Relaxed structures: Fm-3m Pt(111) on P63/mcm Y5Ge3(0001)

9 cells of Pt(111) on 1 of Y5Ge3(0001), with [01-1] along [11-20]; the film is strained by +1.5% and +1.5% in the plane and −1.8% along its normal. The learned potential PET-MAD placed the film on the substrate, for up to three pairs of terminations. DFT then relaxed up to 6 Å on each side of the interface, with the rest of the substrate held and the rest of the film rigid, and the same atoms of each slab alone.

The interface (Ge12Pt54Y20), relaxed in r2SCAN+rVV10:
86
Lattice="8.4734 0 0 -4.2367 7.3382 0 0 0 38.4" pbc="T T F"
Y 4.237 2.449 6.748
Ge 3.337 0.127 8.211
Ge 6.695 2.821 8.215
Ge 2.681 4.383 8.214
Y 0.992 1.869 8.365
Y -3.112 5.542 8.364
Y 2.125 7.264 8.359
Y -0.001 4.894 9.6
Y 4.236 2.442 9.879
Y -1.029 1.789 11.432
Ge 1.64 2.892 11.37
Ge -2.548 4.474 11.368
Y 3.2 5.551 11.43
Y -2.173 7.334 11.431
Ge 0.914 7.309 11.371
Y 4.237 2.446 12.98
Y 0 4.892 12.98
Ge 2.567 4.463 14.522
Y 0.997 1.775 14.595
Ge -0.884 7.316 14.56
Y 2.182 7.336 14.591
Ge -1.672 2.911 14.654
Y -3.188 5.558 14.706
Y 4.063 2.435 16.116
Y 0.154 4.925 16.317
Ge -2.402 4.417 17.604
Ge 0.829 7.287 17.834
Y -0.929 1.659 17.882
Ge 1.689 3.019 17.932
Y 3.295 5.462 18.008
Y 2.139 0.045 18.05
Pt 4.949 2.426 18.563
Y -0.227 4.582 20.01
Pt 5.38 4.685 20.101
Pt 1.139 2.059 20.191
Pt 4.01 7.068 20.202
Pt 1.259 7.007 20.279
Pt 2.593 4.453 20.493
Pt 6.784 2.163 20.59
Pt -1.613 6.984 20.662
Pt 3.819 2.006 20.756
Pt 1.135 5.367 22.637
Pt 6.826 0.427 22.686
Pt 1.101 0.487 22.724
Pt -0.24 2.933 22.671
Pt -1.684 5.258 22.694
Pt 4.005 5.36 22.652
Pt 4.013 0.387 22.839
Pt 2.484 2.922 22.815
Pt 5.351 2.921 22.767
Pt -1.701 3.716 24.947
Pt -3.11 6.162 24.94
Pt 2.552 6.159 24.939
Pt -0.286 1.272 24.966
Pt 2.539 1.26 24.986
Pt 5.386 1.264 24.988
Pt 1.095 3.724 24.956
Pt 3.95 3.735 24.98
Pt -0.273 6.13 24.971
Pt 1.092 2.105 27.173
Pt 3.917 2.105 27.173
Pt 6.741 2.105 27.173
Pt -0.32 4.551 27.173
Pt 2.504 4.551 27.173
Pt 5.329 4.551 27.173
Pt -1.732 6.997 27.173
Pt 1.092 6.997 27.173
Pt 3.917 6.997 27.173
Pt 1.091 0.476 29.379
Pt 3.916 0.476 29.379
Pt 6.74 0.476 29.379
Pt -0.321 2.922 29.379
Pt 2.504 2.922 29.379
Pt 5.328 2.922 29.379
Pt -1.733 5.368 29.379
Pt 1.092 5.368 29.379
Pt 3.916 5.368 29.379
Pt -0.323 1.295 31.624
Pt 2.501 1.295 31.624
Pt 5.325 1.295 31.624
Pt -1.736 3.741 31.624
Pt 1.089 3.741 31.624
Pt 3.913 3.741 31.624
Pt -3.148 6.187 31.624
Pt -0.323 6.187 31.624
Pt 2.501 6.187 31.624

The strained slab of Fm-3m Pt(111) alone (Pt54), relaxed in r2SCAN+rVV10:
54
Lattice="8.4734 0 0 -4.2367 7.3382 0 0 0 25.6" pbc="T T F"
Pt 1.177 2.08 7.262
Pt 4.001 2.08 7.262
Pt 6.826 2.08 7.262
Pt -0.235 4.526 7.262
Pt 2.589 4.526 7.262
Pt 5.414 4.526 7.262
Pt -1.648 6.972 7.262
Pt 1.177 6.972 7.262
Pt 4.001 6.972 7.262
Pt 1.176 0.448 9.511
Pt 4 0.448 9.511
Pt 6.825 0.448 9.511
Pt -0.236 2.894 9.511
Pt 2.588 2.894 9.511
Pt 5.413 2.894 9.511
Pt -1.649 5.34 9.511
Pt 1.176 5.34 9.511
Pt 4 5.34 9.511
Pt -0.248 1.268 11.705
Pt 2.576 1.268 11.705
Pt 5.401 1.268 11.705
Pt -1.66 3.714 11.705
Pt 1.164 3.714 11.705
Pt 3.989 3.714 11.705
Pt -3.072 6.16 11.705
Pt -0.248 6.16 11.705
Pt 2.577 6.16 11.705
Pt 1.132 2.102 13.903
Pt 3.957 2.102 13.903
Pt 6.781 2.102 13.903
Pt -0.28 4.548 13.903
Pt 2.545 4.548 13.903
Pt 5.369 4.548 13.903
Pt -1.692 6.994 13.903
Pt 1.132 6.994 13.903
Pt 3.957 6.994 13.903
Pt 1.132 0.473 16.109
Pt 3.956 0.473 16.109
Pt 6.781 0.473 16.109
Pt -0.28 2.919 16.109
Pt 2.544 2.919 16.109
Pt 5.368 2.919 16.109
Pt -1.693 5.365 16.109
Pt 1.132 5.365 16.109
Pt 3.956 5.365 16.109
Pt -0.283 1.292 18.354
Pt 2.541 1.292 18.354
Pt 5.366 1.292 18.354
Pt -1.696 3.738 18.354
Pt 1.129 3.738 18.354
Pt 3.954 3.738 18.354
Pt -3.108 6.184 18.354
Pt -0.283 6.184 18.354
Pt 2.541 6.184 18.354

The interface (Ge12Pt54Y20), relaxed in r2SCAN+rVV10:
86
Lattice="8.4734 0 0 -4.2367 7.3382 0 0 0 38.4" pbc="T T F"
Y 1.148 1.993 7.067
Y 5.385 5.347 7.066
Y 1.937 7.337 7.07
Ge 3.178 0 7.193
Ge 6.881 2.754 7.197
Ge 2.644 4.581 7.196
Y 4.235 2.445 8.453
Y -0.002 4.892 8.453
Ge 5.152 0 10.139
Ge 1.665 2.878 10.136
Ge -2.573 4.461 10.138
Y 2.085 0 10.155
Y -1.04 1.806 10.157
Y 3.194 5.534 10.155
Y 4.237 2.446 11.746
Y 0 4.892 11.746
Ge 3.349 0.014 13.296
Ge 6.795 2.884 13.283
Ge 2.563 4.423 13.275
Y 1.05 1.82 13.411
Y 5.276 5.503 13.428
Y 2.16 7.334 13.431
Y 0.012 4.952 14.972
Y 4.254 2.388 15.107
Ge 1.557 2.871 16.194
Ge -2.58 4.505 16.204
Ge 0.989 7.208 16.471
Y 2.219 0.061 16.985
Y 7.313 1.854 17.14
Y 3.174 5.312 17.399
Y 0.022 4.899 18.497
Pt 1.441 2.363 18.581
Pt -2.766 5.036 18.572
Pt 1.661 7.314 18.869
Pt 0.235 0.058 19.101
Y 4.38 2.656 19.701
Pt -1.053 7.324 19.808
Pt -1.057 2.281 19.972
Pt 2.05 4.332 20.272
Pt 4.355 5.368 20.83
Pt -1.433 4.797 20.872
Pt 1.616 1.701 21.124
Pt 5.466 0.762 21.316
Pt -2.654 6.793 22.448
Pt 7.804 0.955 22.479
Pt 5.948 3.115 22.506
Pt 3.297 3.226 22.532
Pt 0.412 3.595 22.464
Pt 2.403 5.842 22.461
Pt -0.138 6.334 22.505
Pt -2.371 4.979 24.529
Pt 6.068 0.096 24.576
Pt 1.814 2.481 24.637
Pt 0.426 0.06 24.726
Pt 3.21 0.123 24.672
Pt 4.657 2.439 24.682
Pt -0.963 2.558 24.692
Pt 3.373 4.928 24.7
Pt 0.464 4.999 24.735
Pt 0.446 1.677 26.894
Pt 3.271 1.677 26.894
Pt 6.095 1.677 26.894
Pt -0.966 4.123 26.894
Pt 1.858 4.123 26.894
Pt 4.683 4.123 26.894
Pt -2.378 6.569 26.894
Pt 0.446 6.569 26.894
Pt 3.271 6.569 26.894
Pt 1.86 0.863 29.1
Pt 4.684 0.863 29.1
Pt 7.508 0.863 29.1
Pt 0.447 3.309 29.1
Pt 3.272 3.309 29.1
Pt 6.096 3.309 29.1
Pt -0.965 5.755 29.1
Pt 1.86 5.755 29.1
Pt 4.684 5.755 29.1
Pt 0.449 0.052 31.346
Pt 3.274 0.052 31.346
Pt 6.098 0.052 31.346
Pt -0.963 2.498 31.346
Pt 1.861 2.498 31.346
Pt 4.686 2.498 31.346
Pt -2.375 4.944 31.346
Pt 0.449 4.944 31.346
Pt 3.274 4.944 31.346

The interface (Ge12Pt54Y20), relaxed in r2SCAN+rVV10:
86
Lattice="8.4734 0 0 -4.2367 7.3382 0 0 0 38.4" pbc="T T F"
Y 4.236 2.448 7.126
Y -0.004 4.887 7.126
Ge 6.75 2.98 8.499
Ge 2.515 4.354 8.493
Ge -0.791 7.335 8.488
Y 6.417 0 8.828
Y 1.03 1.784 8.831
Y -3.207 5.556 8.835
Y 4.238 2.44 10.292
Y 0.001 4.893 10.292
Ge 5.138 0 11.896
Ge 1.672 2.89 11.893
Ge -2.566 4.448 11.897
Y 2.053 0 12.021
Y -1.026 1.778 12.019
Y 3.208 5.559 12.019
Y 4.237 2.446 13.54
Y 0 4.892 13.54
Ge 3.347 0.001 15.095
Y 6.361 0.006 15.102
Y 1.07 1.835 15.1
Ge -1.666 2.898 15.083
Ge 2.565 4.444 15.099
Y 5.286 5.503 15.098
Y 0.012 4.881 17.035
Y 4.233 2.451 17.073
Y -1.033 1.853 17.925
Y 3.153 5.526 17.938
Y -2.128 7.301 17.93
Ge -2.613 4.541 18.014
Ge 1.006 7.333 18.013
Ge 1.614 2.786 18.057
Pt 4.085 0.858 20.005
Pt 5.671 3.122 20.007
Pt 2.933 3.408 20.038
Pt 0.032 3.357 20.059
Pt -1.387 5.621 20.059
Pt 1.303 5.719 20.063
Pt 6.986 0.602 20.206
Pt 1.257 1.017 20.21
Pt 4.467 5.833 20.212
Pt 4.212 2.473 22.349
Pt 2.777 0.022 22.36
Pt 5.546 0.014 22.437
Pt 7.04 2.452 22.36
Pt 1.419 2.555 22.443
Pt -0.024 4.922 22.411
Pt 5.664 4.855 22.434
Pt 2.82 4.962 22.366
Pt -0.014 0.06 22.461
Pt -0.016 1.674 24.64
Pt 2.813 1.655 24.614
Pt 5.626 1.667 24.618
Pt -1.418 4.085 24.641
Pt 1.413 4.133 24.641
Pt 4.21 4.1 24.616
Pt -2.837 6.544 24.631
Pt -0.039 6.547 24.646
Pt 2.803 6.561 24.631
Pt 1.437 0.822 26.836
Pt 4.261 0.822 26.836
Pt 7.085 0.822 26.836
Pt 0.024 3.268 26.836
Pt 2.849 3.268 26.836
Pt 5.673 3.268 26.836
Pt -1.388 5.715 26.836
Pt 1.436 5.715 26.836
Pt 4.261 5.715 26.836
Pt 0.025 0.009 29.042
Pt 2.85 0.009 29.042
Pt 5.674 0.009 29.042
Pt -1.387 2.455 29.042
Pt 1.438 2.455 29.042
Pt 4.262 2.455 29.042
Pt -2.799 4.901 29.042
Pt 0.025 4.901 29.042
Pt 2.85 4.901 29.042
Pt 0.027 1.643 31.288
Pt 2.852 1.643 31.288
Pt 5.676 1.643 31.288
Pt -1.385 4.09 31.288
Pt 1.44 4.09 31.288
Pt 4.264 4.09 31.288
Pt -2.797 6.536 31.288
Pt 0.027 6.536 31.288
Pt 2.852 6.536 31.288
